Relaxed surfaces of LaRhH (Cmcm)

Miller indices refer to the conventional cell with roughly a = 3.7 Å, b = 10.7 Å, c = 5.1 Å. A slab's termination, or an adsorbate's site, needn't be the most stable one. Unless it was free, the lattice is the bulk crystal's, which may come from another functional.

A (010) slab (4 H, 4 La and 4 Rh atoms), relaxed in RPBE:
12
Lattice="3.7702 0 0 0 5.1048 0 0 0 23.9961" pbc="T T F"
La 0 1.276 7.922
H 0 3.829 8.199
Rh 1.885 3.829 8.392
Rh 1.885 1.276 10.241
H 0 1.276 10.387
La 0 3.829 10.789
La 1.885 1.276 13.208
H 1.885 3.829 13.609
Rh 0 3.829 13.755
Rh 0 1.276 15.604
H 1.885 1.276 15.797
La 1.885 3.829 16.074

A (010) slab with N added as an adsorbate (8 H, 8 La, 1 N and 8 Rh atoms), relaxed in RPBE with the first 12 atoms held:
25
Lattice="3.7702 5.1048 0 -3.7702 5.1048 0 0 0 23.9961" pbc="T T F"
La 0 1.276 6.672
La 0 6.381 6.672
H 0 3.829 6.949
H 0 8.933 6.949
Rh -1.885 3.829 7.142
Rh 1.885 3.829 7.142
Rh -1.885 6.381 8.991
Rh 1.885 6.381 8.991
H 0 1.276 9.137
H 0 6.381 9.137
La 0 3.829 9.539
La 0 8.933 9.539
La -1.886 6.352 11.999
La 1.886 6.352 11.999
H -1.881 3.821 12.402
Rh 0 3.817 12.377
H 1.881 3.821 12.402
Rh 0 8.967 12.448
Rh 0 6.352 14.247
Rh 0 1.159 14.349
H -1.847 6.3 14.45
H 1.847 6.3 14.45
La -1.866 3.744 15.024
La 1.866 3.744 15.024
N 0 2.747 15.628
